Relaxed surfaces of GdY2In3O9 (P63cm)

Miller indices refer to the conventional cell with roughly a = 6.3 Å, c = 12.3 Å. A slab's termination, or an adsorbate's site, needn't be the most stable one. Unless it was free, the lattice is the bulk crystal's, which may come from another functional.

A (11-20) slab (6 Gd, 18 In, 54 O and 12 Y atoms, net moment 42 μB), relaxed in r2SCAN:
90
Lattice="10.9284 0 0 0 12.3037 0 0 0 24.09" pbc="T T F"
O 0 1.92 7.756
O 3.723 2.047 7.915
O 7.205 2.047 7.915
O 3.477 10.333 7.87
O 7.451 10.333 7.87
In 3.624 0.031 8.04
In 7.304 0.031 8.04
O 0 10.208 8.043
In 0 12.21 8.041
O 1.826 6.73 8.832
O 9.102 6.73 8.832
Gd 5.464 3.274 8.922
O 5.464 5.608 8.89
Y 1.784 2.731 8.975
Y 9.145 2.731 8.975
Y 1.846 9.084 8.972
Y 9.083 9.084 8.972
Gd 5.464 9.625 8.998
O 1.808 0.298 9.098
O 9.12 0.298 9.098
O 5.464 12.028 9.083
O 0 4.047 9.612
In 0 6.192 9.682
In 3.628 6.16 9.723
In 7.3 6.16 9.723
O 3.839 8.316 9.848
O 7.089 8.316 9.848
O 3.394 4.029 9.98
O 7.535 4.029 9.98
O 0 8.353 10.12
O 5.464 2.131 10.86
O 2.008 10.22 10.939
O 8.92 10.22 10.939
O 1.68 2.093 11.103
O 9.249 2.093 11.103
In 5.464 0.028 11.191
O 5.464 10.245 11.225
In 1.825 12.291 11.193
In 9.103 12.291 11.193
O 0 5.778 11.869
O 3.641 6.509 11.898
O 7.287 6.509 11.898
Y 3.64 2.885 12.048
Y 7.289 2.885 12.048
Gd 0 3.355 12.031
Y 3.64 9.037 12.042
Y 7.289 9.037 12.042
Gd 0 9.506 12.059
O 3.641 0.357 12.192
O 7.287 0.357 12.192
O 0 11.93 12.221
O 5.464 4.093 12.865
In 1.825 6.139 12.897
In 9.103 6.139 12.897
In 5.464 6.18 12.899
O 1.68 8.245 12.987
O 9.249 8.245 12.987
O 2.008 4.068 13.151
O 8.92 4.068 13.151
O 5.464 8.283 13.23
O 0 2.201 13.97
O 3.394 10.18 14.11
O 7.535 10.18 14.11
O 3.839 2.165 14.242
O 7.089 2.165 14.242
In 0 0.04 14.408
In 3.628 0.008 14.367
In 7.3 0.008 14.367
O 0 10.199 14.478
O 5.464 5.876 15.007
O 1.808 6.45 14.992
O 9.12 6.45 14.992
Y 1.846 2.932 15.118
Y 9.083 2.932 15.118
Gd 5.464 3.474 15.092
Y 1.784 8.883 15.115
Y 9.145 8.883 15.115
Gd 5.464 9.426 15.168
O 5.464 11.76 15.2
O 1.826 0.578 15.258
O 9.102 0.578 15.258
O 0 4.057 16.047
In 0 6.058 16.049
In 3.624 6.183 16.05
In 7.304 6.183 16.05
O 3.477 4.181 16.22
O 7.451 4.181 16.22
O 3.723 8.199 16.175
O 7.205 8.199 16.175
O 0 8.072 16.334

A (11-20) slab with OH added as an adsorbate (6 Gd, 1 H, 18 In, 55 O and 12 Y atoms, net moment 41 μB), relaxed in r2SCAN with the first 51 atoms held:
92
Lattice="10.9284 0 0 0 12.3037 0 0 0 24.09" pbc="T T F"
O 0 1.92 6.506
O 3.477 10.333 6.62
O 7.451 10.333 6.62
O 3.723 2.047 6.665
O 7.205 2.047 6.665
In 3.624 0.031 6.79
In 7.304 0.031 6.79
O 0 10.208 6.793
In 0 12.21 6.791
O 5.464 5.608 7.64
O 1.826 6.73 7.582
O 9.102 6.73 7.582
Y 1.784 2.731 7.725
Y 9.145 2.731 7.725
Gd 5.464 3.274 7.672
Y 1.846 9.084 7.722
Y 9.083 9.084 7.722
Gd 5.464 9.625 7.748
O 1.808 0.298 7.848
O 9.12 0.298 7.848
O 5.464 12.028 7.833
O 0 4.047 8.362
In 0 6.192 8.432
In 3.628 6.16 8.473
In 7.3 6.16 8.473
O 3.839 8.316 8.598
O 7.089 8.316 8.598
O 3.394 4.029 8.73
O 7.535 4.029 8.73
O 0 8.353 8.87
O 5.464 2.131 9.61
O 2.008 10.22 9.689
O 8.92 10.22 9.689
In 5.464 0.028 9.941
O 1.68 2.093 9.853
O 9.249 2.093 9.853
In 1.825 12.291 9.943
In 9.103 12.291 9.943
O 5.464 10.245 9.975
O 0 5.778 10.619
O 3.641 6.509 10.648
O 7.287 6.509 10.648
Y 3.64 2.885 10.798
Y 7.289 2.885 10.798
Gd 0 3.355 10.781
Y 3.64 9.037 10.792
Y 7.289 9.037 10.792
Gd 0 9.506 10.809
O 3.641 0.357 10.942
O 7.287 0.357 10.942
O 0 11.93 10.971
O 5.464 4.069 11.585
In 5.464 6.179 11.63
In 1.841 6.133 11.704
In 9.088 6.133 11.704
O 1.671 8.232 11.743
O 9.258 8.231 11.743
O 1.998 4.055 11.901
O 8.931 4.055 11.901
O 5.464 8.301 11.957
O 0 2.191 12.715
O 3.37 10.209 12.819
O 7.558 10.209 12.818
O 3.842 2.159 12.989
O 7.086 2.159 12.988
In 3.627 12.301 13.11
In 7.302 12.301 13.11
In 0 0.032 13.151
O 0 10.214 13.217
O 5.465 5.858 13.67
Gd 5.464 3.491 13.833
O 1.886 6.419 13.817
O 9.042 6.419 13.817
Y 1.856 2.964 13.884
Y 9.072 2.963 13.884
Y 1.806 8.856 13.88
Y 9.122 8.856 13.88
Gd 5.464 9.42 13.912
O 5.464 11.78 13.946
O 1.829 0.6 13.991
O 9.1 0.6 13.991
O 0 4.053 14.79
In 0 6.065 14.767
O 3.5 4.14 14.929
O 7.428 4.14 14.929
O 3.73 8.261 14.864
O 7.199 8.262 14.864
In 3.794 6.204 14.973
In 7.136 6.205 14.972
O 0 8.079 15.057
O 5.465 6.139 16.419
H 5.465 5.329 16.94

A (11-20) slab with OH added as an adsorbate (6 Gd, 1 H, 18 In, 55 O and 12 Y atoms, net moment 41 μB), relaxed in r2SCAN with the first 51 atoms held:
92
Lattice="10.9284 0 0 0 12.3037 0 0 0 24.09" pbc="T T F"
O 0 1.92 6.506
O 3.477 10.333 6.62
O 7.451 10.333 6.62
O 3.723 2.047 6.665
O 7.205 2.047 6.665
In 3.624 0.031 6.79
In 7.304 0.031 6.79
O 0 10.208 6.793
In 0 12.21 6.791
O 5.464 5.608 7.64
O 1.826 6.73 7.582
O 9.102 6.73 7.582
Y 1.784 2.731 7.725
Y 9.145 2.731 7.725
Gd 5.464 3.274 7.672
Y 1.846 9.084 7.722
Y 9.083 9.084 7.722
Gd 5.464 9.625 7.748
O 1.808 0.298 7.848
O 9.12 0.298 7.848
O 5.464 12.028 7.833
O 0 4.047 8.362
In 0 6.192 8.432
In 3.628 6.16 8.473
In 7.3 6.16 8.473
O 3.839 8.316 8.598
O 7.089 8.316 8.598
O 3.394 4.029 8.73
O 7.535 4.029 8.73
O 0 8.353 8.87
O 5.464 2.131 9.61
O 2.008 10.22 9.689
O 8.92 10.22 9.689
In 5.464 0.028 9.941
O 1.68 2.093 9.853
O 9.249 2.093 9.853
In 1.825 12.291 9.943
In 9.103 12.291 9.943
O 5.464 10.245 9.975
O 0 5.778 10.619
O 3.641 6.509 10.648
O 7.287 6.509 10.648
Y 3.64 2.885 10.798
Y 7.289 2.885 10.798
Gd 0 3.355 10.781
Y 3.64 9.037 10.792
Y 7.289 9.037 10.792
Gd 0 9.506 10.809
O 3.641 0.357 10.942
O 7.287 0.357 10.942
O 0 11.93 10.971
O 5.464 4.065 11.587
In 5.464 6.174 11.63
In 1.84 6.135 11.704
In 9.088 6.135 11.704
O 1.672 8.234 11.743
O 9.257 8.234 11.745
O 1.998 4.057 11.899
O 8.93 4.057 11.899
O 5.464 8.297 11.961
O -0.001 2.191 12.713
O 3.374 10.206 12.819
O 7.553 10.207 12.818
O 3.842 2.158 12.989
O 7.086 2.158 12.989
In 3.626 12.3 13.11
In 7.303 12.301 13.11
In -0.001 0.035 13.151
O -0.001 10.215 13.219
O 5.463 5.85 13.673
Gd 5.463 3.486 13.841
O 1.886 6.433 13.816
O 9.039 6.432 13.817
Y 1.854 2.965 13.881
Y 9.074 2.962 13.88
Y 1.804 8.861 13.881
Y 9.121 8.862 13.883
Gd 5.464 9.427 13.907
O 5.464 11.781 13.946
O 1.83 0.597 13.992
O 9.098 0.596 13.994
O 10.927 4.06 14.783
In 10.927 6.071 14.767
O 7.431 4.15 14.902
O 3.495 4.151 14.902
O 3.727 8.279 14.89
O 7.199 8.278 14.893
In 3.791 6.209 14.966
In 7.136 6.209 14.966
O 10.927 8.083 15.061
O 5.464 6.185 16.409
H 5.466 7.007 16.909

A (11-20) slab (6 Gd, 18 In, 54 O and 12 Y atoms, net moment 42 μB), relaxed in HSE06+D4 with the first 51 atoms held:
90
Lattice="10.9284 0 0 0 12.3037 0 0 0 24.09" pbc="T T F"
O 0 1.92 6.506
O 3.477 10.333 6.62
O 7.451 10.333 6.62
O 3.723 2.047 6.665
O 7.205 2.047 6.665
In 3.624 0.031 6.79
In 7.304 0.031 6.79
O 0 10.208 6.793
In 0 12.21 6.791
O 5.464 5.608 7.64
O 1.826 6.73 7.582
O 9.102 6.73 7.582
Y 1.784 2.731 7.725
Y 9.145 2.731 7.725
Gd 5.464 3.274 7.672
Y 1.846 9.084 7.722
Y 9.083 9.084 7.722
Gd 5.464 9.625 7.748
O 1.808 0.298 7.848
O 9.12 0.298 7.848
O 5.464 12.028 7.833
O 0 4.047 8.362
In 0 6.192 8.432
In 3.628 6.16 8.473
In 7.3 6.16 8.473
O 3.839 8.316 8.598
O 7.089 8.316 8.598
O 3.394 4.029 8.73
O 7.535 4.029 8.73
O 0 8.353 8.87
O 5.464 2.131 9.61
O 2.008 10.22 9.689
O 8.92 10.22 9.689
In 5.464 0.028 9.941
O 1.68 2.093 9.853
O 9.249 2.093 9.853
In 1.825 12.291 9.943
In 9.103 12.291 9.943
O 5.464 10.245 9.975
O 0 5.778 10.619
O 3.641 6.509 10.648
O 7.287 6.509 10.648
Y 3.64 2.885 10.798
Y 7.289 2.885 10.798
Gd 0 3.355 10.781
Y 3.64 9.037 10.792
Y 7.289 9.037 10.792
Gd 0 9.506 10.809
O 3.641 0.357 10.942
O 7.287 0.357 10.942
O 0 11.93 10.971
O 5.464 4.094 11.59
In 1.826 6.138 11.618
In 9.103 6.138 11.618
In 5.464 6.179 11.617
O 1.682 8.243 11.715
O 9.246 8.243 11.715
O 2.011 4.07 11.88
O 8.917 4.07 11.88
O 5.464 8.282 11.955
O 0 2.208 12.702
O 3.389 10.175 12.832
O 7.539 10.175 12.832
O 3.837 2.171 12.97
O 7.091 2.171 12.97
In 0 0.037 13.132
In 3.626 0.006 13.087
In 7.302 0.006 13.087
O 0 10.194 13.202
O 5.464 5.875 13.709
O 1.807 6.443 13.695
O 9.121 6.443 13.695
Y 1.846 2.935 13.828
Y 9.083 2.935 13.828
Gd 5.464 3.48 13.804
Y 1.782 8.877 13.827
Y 9.147 8.877 13.827
Gd 5.464 9.422 13.875
O 5.464 11.756 13.889
O 1.827 0.576 13.952
O 9.102 0.576 13.952
O 0 4.062 14.749
In 0 6.053 14.731
In 3.623 6.182 14.732
In 7.306 6.182 14.732
O 3.477 4.192 14.921
O 7.451 4.192 14.921
O 3.718 8.187 14.869
O 7.211 8.187 14.869
O 0 8.056 15.025

A (11-20) slab with OH added as an adsorbate (6 Gd, 1 H, 18 In, 55 O and 12 Y atoms, net moment 41 μB), relaxed in HSE06+D4 with the first 51 atoms held:
92
Lattice="10.9284 0 0 0 12.3037 0 0 0 24.09" pbc="T T F"
O 0 1.92 6.506
O 3.477 10.333 6.62
O 7.451 10.333 6.62
O 3.723 2.047 6.665
O 7.205 2.047 6.665
In 3.624 0.031 6.79
In 7.304 0.031 6.79
O 0 10.208 6.793
In 0 12.21 6.791
O 5.464 5.608 7.64
O 1.826 6.73 7.582
O 9.102 6.73 7.582
Y 1.784 2.731 7.725
Y 9.145 2.731 7.725
Gd 5.464 3.274 7.672
Y 1.846 9.084 7.722
Y 9.083 9.084 7.722
Gd 5.464 9.625 7.748
O 1.808 0.298 7.848
O 9.12 0.298 7.848
O 5.464 12.028 7.833
O 0 4.047 8.362
In 0 6.192 8.432
In 3.628 6.16 8.473
In 7.3 6.16 8.473
O 3.839 8.316 8.598
O 7.089 8.316 8.598
O 3.394 4.029 8.73
O 7.535 4.029 8.73
O 0 8.353 8.87
O 5.464 2.131 9.61
O 2.008 10.22 9.689
O 8.92 10.22 9.689
In 5.464 0.028 9.941
O 1.68 2.093 9.853
O 9.249 2.093 9.853
In 1.825 12.291 9.943
In 9.103 12.291 9.943
O 5.464 10.245 9.975
O 0 5.778 10.619
O 3.641 6.509 10.648
O 7.287 6.509 10.648
Y 3.64 2.885 10.798
Y 7.289 2.885 10.798
Gd 0 3.355 10.781
Y 3.64 9.037 10.792
Y 7.289 9.037 10.792
Gd 0 9.506 10.809
O 3.641 0.357 10.942
O 7.287 0.357 10.942
O 0 11.93 10.971
O 5.453 4.079 11.566
In 5.466 6.183 11.608
In 1.837 6.133 11.668
In 9.078 6.131 11.685
O 1.681 8.23 11.72
O 9.255 8.217 11.754
O 2.003 4.062 11.882
O 8.938 4.06 11.905
O 5.468 8.29 11.956
O 0.019 2.173 12.686
O 3.371 10.203 12.809
O 7.55 10.222 12.77
O 3.836 2.167 12.947
O 7.127 2.211 13.012
In 0.037 0.005 13.137
In 3.611 0.007 13.082
In 7.312 0.021 13.082
O 0.011 10.193 13.206
O 5.54 5.819 13.659
Y 9.187 2.853 13.786
Y 1.87 2.962 13.838
Gd 5.401 3.47 13.761
O 1.856 6.417 13.771
O 8.937 6.394 13.819
Y 1.801 8.834 13.835
Y 9.128 8.915 13.838
Gd 5.449 9.489 13.854
O 5.466 11.814 13.885
O 1.836 0.598 13.979
O 9.129 0.559 13.951
O 10.913 4.05 14.729
In 10.891 6.05 14.691
O 3.739 8.23 14.818
O 3.487 4.168 14.862
In 3.778 6.187 14.897
In 7.093 6.401 14.948
O 7.21 8.423 14.903
O 7.507 4.241 15.048
O 10.896 8.046 14.987
O 5.495 6.194 16.373
H 5.448 6.969 16.937
